Relaxed surfaces of Ca13Bi3Se4I9 (R3)

Miller indices refer to the conventional cell with roughly a = 17.8 Å, c = 10.9 Å. A slab's termination, or an adsorbate's site, needn't be the most stable one. Unless it was free, the lattice is the bulk crystal's, which may come from another functional.

A (02-21) slab (6 Bi, 26 Ca, 18 I and 8 Se atoms), relaxed in r2SCAN with the first 29 atoms held:
58
Lattice="12.6327 0 0 -0.0556 12.6325 0 0 0 24.9322" pbc="T T F"
Ca 9.585 0.095 10.938
Se 9.475 2.988 10.928
Ca 12.543 3.047 10.92
Ca 12.545 9.624 10.896
Ca 3.008 0.119 10.97
Bi 3.129 3.142 11.014
I 6.376 6.366 10.962
I 9.385 9.489 10.988
I 6.209 12.545 10.965
Se -0.031 12.608 11.039
Ca 6.374 3.134 11.099
Ca 3.154 6.231 11.086
I 12.555 6.368 11.102
I 3.135 9.523 11.106
Ca 9.383 3.076 13.826
Ca 12.527 0.031 14.023
Ca 3.226 3.491 14.082
I 9.445 6.329 14.125
I 0.064 9.443 14.124
Bi 6.316 3.16 14.189
I 12.606 3.192 14.158
Se 3.314 6.389 14.186
Ca 9.1 9.55 14.242
I 3.068 12.527 14.19
Ca 6.36 12.547 14.196
Bi 9.449 12.619 14.157
Ca 6.208 6.378 14.284
Se 6.203 9.446 14.343
Ca 3.355 9.237 14.395
I 6.363 9.408 7.345
I 9.403 6.173 7.388
I 3.099 0.034 7.728
Bi 3.141 6.319 7.702
Bi 12.537 9.516 7.71
I 6.408 3.168 7.783
Ca 2.986 9.354 7.775
Ca 0.033 6.32 7.944
Ca 6.179 6.326 7.869
Ca 9.49 9.92 7.863
Se 9.631 0.093 8.033
Se 12.522 3.142 7.982
Ca 2.82 3.297 7.988
Ca 12.471 0.051 8.086
Ca 9.631 2.936 8.125
Ca 3.243 6.418 17.06
Ca 6.249 3.386 17.185
Se 3.119 9.222 17.223
Ca 6.197 9.269 17.221
Ca 9.517 12.485 17.224
Se 6.274 6.301 17.26
Ca 9.284 6.438 17.275
Ca 0.089 9.402 17.342
I 0.058 12.564 17.254
I 3.141 3.294 17.357
I 6.339 0.061 17.502
Bi 9.455 9.441 17.533
I 9.387 3.217 17.609
I 0.009 6.313 17.635

A (02-21) slab (6 Bi, 26 Ca, 18 I and 8 Se atoms), relaxed in r2SCAN with the first 29 atoms held:
58
Lattice="12.6327 0 0 -0.0556 12.6325 0 0 0 24.8359" pbc="T T F"
Ca 3.011 9.42 10.441
Ca 6.155 6.375 10.638
I 3.129 0.04 10.739
I 6.38 3.154 10.738
Ca 9.487 9.835 10.697
Se 9.63 0.1 10.801
I 9.385 6.238 10.805
Ca 0.044 6.258 10.81
Bi 3.133 6.33 10.771
I 6.234 9.536 10.772
Bi 12.577 9.504 10.803
Ca 12.525 0.089 10.898
Ca 2.784 3.262 10.856
Ca 9.672 2.948 11.01
Se 12.519 3.157 10.957
Ca 12.545 9.624 13.826
Ca 3.008 0.119 13.9
Ca 9.585 0.095 13.869
Se 9.475 2.988 13.858
Ca 12.543 3.047 13.851
Bi 3.129 3.142 13.945
I 6.376 6.366 13.893
I 9.385 9.489 13.919
I 6.209 12.545 13.895
Ca 6.374 3.134 14.03
Ca 3.154 6.231 14.016
I 12.555 6.368 14.033
I 3.135 9.523 14.037
Se -0.031 12.608 13.969
I 6.415 0.273 7.186
Bi 9.34 9.569 7.42
I 3.192 3.298 7.486
I 12.521 6.341 7.481
I 12.576 0.143 7.618
I 9.389 3.287 7.623
Se 3.188 9.293 7.554
Ca 6.135 9.407 7.611
Ca 6.23 3.383 7.654
Se 6.311 6.296 7.688
Ca 3.288 6.476 7.733
Ca 9.236 6.574 7.666
Ca 0.04 9.6 7.721
Ca 9.408 12.584 7.916
Ca 9.315 3.095 16.791
Ca 12.428 12.586 16.849
Se 3.356 6.462 16.914
Ca 3.295 3.627 16.977
Ca 6.225 6.396 17.095
Ca 3.424 9.211 17.139
I 0.109 9.458 17.079
Ca 8.978 9.562 17.065
Ca 6.396 12.596 17.093
I 0.018 3.119 17.176
I 3.04 12.487 17.231
Bi 9.461 12.591 17.169
Bi 6.298 3.175 17.295
I 9.378 6.465 17.427
Se 6.185 9.495 17.41

A (11-20) slab (6 Bi, 26 Ca, 18 I and 8 Se atoms), relaxed in r2SCAN with the first 37 atoms held:
58
Lattice="10.9242 0 0 3.6842 10.3522 0 0 0 32.9603" pbc="T T F"
Se 3.708 6.516 11.801
Ca 12.836 9.003 11.837
Ca 1.782 1.117 11.908
I 11.032 3.887 11.93
Ca 9.136 6.579 11.948
Bi 7.306 1.288 11.97
Ca 5.5 3.985 12.025
Bi 7.302 9.065 11.971
Ca 5.386 7.577 13.917
Ca 5.539 0.083 14.201
I 3.543 2.618 14.208
Bi 7.305 5.176 14.233
I 14.587 10.305 14.233
I 11.005 7.738 14.308
Ca 8.822 2.466 14.391
I 10.944 3.826 16.43
I 3.634 6.428 16.423
Se 7.149 1.404 16.509
Ca 9.001 6.324 16.46
I 7.335 9.091 16.537
Ca 5.553 3.819 16.57
I 10.886 7.827 18.619
I 3.736 10.325 18.57
Ca 5.592 0.365 18.666
Ca 8.952 2.61 18.679
Se 7.318 5.216 18.666
Ca 5.485 7.575 18.719
Se 3.808 2.593 18.777
Ca 2.029 4.884 18.779
Se 7.328 1.34 20.714
Ca 5.532 3.827 20.75
Ca 9.086 6.294 20.821
I 7.412 9.063 20.843
Ca 1.832 1.402 20.861
Bi 10.922 3.889 20.884
Bi 3.687 6.464 20.883
Ca 12.804 9.161 20.938
I 7.369 1.048 7.426
Se 3.61 6.805 7.729
Ca 12.888 8.946 8.034
I 7.455 5.127 9.591
I 3.573 2.656 9.706
Ca 2.13 5.552 9.712
Ca 9.087 2.327 9.823
Ca 5.251 7.83 9.784
Se 10.875 0.045 9.865
Se 11.046 7.714 9.89
Ca 9.355 10.149 9.909
Ca 9.104 2.427 22.865
Ca 12.619 5.25 23.001
I 10.785 7.793 23.019
Ca 5.451 7.883 23.123
Bi 14.555 10.315 23.145
I 3.783 2.65 23.233
I 7.274 5.117 23.183
Ca 1.79 1.173 25.112
I 11.145 3.833 25.448
I 6.965 8.937 25.651

A (13-41) slab (9 Bi, 39 Ca, 27 I and 12 Se atoms), relaxed in r2SCAN with the first 36 atoms held:
87
Lattice="12.6327 0 0 6.2052 20 0 0 0 28.2755" pbc="T T F"
Ca 15.588 18.32 12.312
I 12.525 8.033 12.388
Se 6.285 7.983 12.472
I 6.179 18.043 12.528
Bi 12.521 18.003 12.507
Ca 3.213 8.116 12.552
Ca 9.269 8.094 12.586
Ca 9.431 18.21 12.787
I 9.385 4.971 13.403
Ca 12.676 4.972 13.424
Bi 3.133 5.032 13.48
Ca 6.155 5.173 13.48
I 9.329 15.047 13.49
I 15.712 14.946 13.56
Ca 12.49 15.178 13.588
Ca 15.932 11.738 14.341
Ca 3.154 1.926 14.424
I 12.641 12.061 14.449
I 6.376 2.086 14.513
Se 6.147 11.855 14.522
I 12.555 1.954 14.559
Ca 9.045 11.984 14.589
Se 3.103 9.052 15.291
Ca 6.171 9.078 15.344
Ca 12.635 8.936 15.484
Bi 9.39 9.019 15.463
I 15.651 19.078 15.489
Ca 12.414 18.943 15.586
Se 9.519 19.039 15.566
Ca 3.011 6.334 16.301
I 6.153 16.047 16.378
Bi 12.577 6.017 16.497
I 6.234 6.057 16.517
Se 12.546 15.997 16.461
Ca 9.474 16.13 16.542
Ca 15.53 16.108 16.575
I 2.876 2.956 7.402
Se 9.765 2.608 7.593
Ca 12.462 2.616 7.944
I 12.403 19.861 8.326
Ca 15.868 19.966 8.631
Ca 2.954 0.026 8.678
Se 6.261 19.857 8.67
Bi 15.701 16.83 9.345
I 9.311 16.925 9.312
I 3.311 7.056 9.371
I 9.27 6.94 9.533
Ca 6.079 17.07 9.546
Ca 12.655 16.908 9.644
Ca 6.268 6.951 9.87
Ca 9.636 3.655 10.145
I 6.202 13.826 10.095
I 6.343 3.96 10.4
Ca 2.769 3.995 10.537
Ca 15.717 13.849 10.528
Se 12.493 3.845 10.599
I 12.565 13.892 10.616
Se 9.439 1.017 11.353
Ca 12.533 1.03 11.409
Ca 6.385 0.883 11.477
Bi 3.152 1.04 11.498
I 9.235 11.03 11.499
Se 15.979 11.048 11.594
Ca 6.132 11.169 11.801
Ca 9.556 6.027 16.406
Ca 12.618 3.129 17.424
I 15.629 12.993 17.482
Bi 9.383 13.161 17.47
Ca 12.413 13.189 17.506
I 3.137 3.002 17.576
Ca 6.287 13.018 17.695
I 9.529 3.178 18.049
Ca 9.379 10.228 18.237
Ca 9.566 19.853 18.247
Se 12.404 19.886 18.326
Ca 8.992 0.068 18.433
I 6.268 9.904 18.482
I 12.516 10.187 18.524
I 0.14 0.261 18.897
Ca 12.471 17.179 19.185
Se 9.405 17.185 19.293
Ca 6.193 16.95 19.428
Bi 15.624 17.273 19.549
Ca 9.174 14.521 20.247
Ca 15.905 14.432 20.477
I 12.501 14.196 20.608
Bi 6.236 14.055 20.732

A (4-3-11) slab (9 Bi, 39 Ca, 27 I and 12 Se atoms), relaxed in r2SCAN with the first 32 atoms held:
87
Lattice="12.6327 0 0 6.2052 20 0 0 0 28.1223" pbc="T T F"
Ca 12.469 13.033 11.666
I 6.376 6.057 12.5
I 6.325 15.992 12.482
Ca 3.154 5.89 12.575
I 12.555 6.014 12.633
Ca 15.361 16.056 12.628
Ca 9.616 15.71 12.675
Se 12.464 15.925 12.691
Ca 6.099 19.079 13.404
I 9.385 9.012 13.511
Ca 12.545 9.169 13.466
I 9.329 18.897 13.519
Ca 12.621 18.914 13.531
Bi 15.71 18.995 13.517
I 3.135 9.006 13.634
Ca 9.383 2.031 14.179
Bi 6.316 1.995 14.549
I 12.606 2.036 14.53
I 6.209 11.919 14.454
Se 12.602 11.955 14.544
Ca 9.53 12.1 14.486
Ca 15.586 12.113 14.524
Ca 3.226 2.343 14.552
Se 9.419 14.849 15.39
Ca 12.487 14.907 15.402
I 9.445 5.023 15.489
Bi 15.706 14.967 15.521
Se 3.314 5.06 15.567
Ca 6.319 14.933 15.599
Ca 6.208 5.019 15.656
I 12.697 7.978 16.472
I 6.32 18.043 16.49
I 2.856 1.172 7.353
Se 9.791 1.191 7.786
Ca 12.466 1.483 7.971
I 6.394 4.067 8.491
Ca 2.867 4.124 8.736
Ca 9.599 3.789 8.795
Se 12.522 4.189 8.778
I 9.39 7.112 9.093
Bi 3.163 7.076 9.421
I 15.873 16.927 9.459
I 9.194 17.012 9.519
Ca 6.192 7.057 9.579
Ca 12.69 7.072 9.64
Ca 6.195 17.344 9.765
I 6.366 10.151 10.034
Ca 3.071 0.105 10.421
Ca 9.556 0.138 10.411
Ca 15.651 9.924 10.448
Bi 12.568 10.13 10.414
I 12.472 19.881 10.424
Se 0.061 0.031 10.546
Ca 9.511 10.412 10.702
Bi 3.115 2.946 11.541
Se 9.486 2.891 11.473
Ca 12.525 3.029 11.489
I 15.727 13.038 11.457
Ca 6.378 2.932 11.575
Se 9.61 13.028 11.733
Ca 15.844 17.975 16.379
Ca 3.382 7.654 16.744
Se 6.225 7.895 16.711
I 12.586 18.002 16.71
Ca 9.117 7.929 16.789
Ca 12.463 11.039 17.442
Ca 6.24 1.251 17.457
I 15.678 10.818 17.527
Bi 9.458 10.954 17.467
I 3.146 1.077 17.586
Ca 6.365 10.964 17.678
I 9.373 0.892 17.877
Ca 9.206 13.973 18.095
Ca 3.25 4.132 18.295
Ca 15.967 13.889 18.367
Se 6.279 3.967 18.451
Ca 9.284 4.029 18.482
I 12.595 14.023 18.599
Bi 6.267 14.007 18.703
I 12.662 3.827 18.755
Se 3.104 6.722 19.387
Ca 6.208 6.802 19.396
Ca 12.746 6.838 19.507
Bi 9.513 6.721 19.776
Ca 9.436 9.678 20.286
I 12.618 9.907 20.474
I 6.32 9.731 20.677
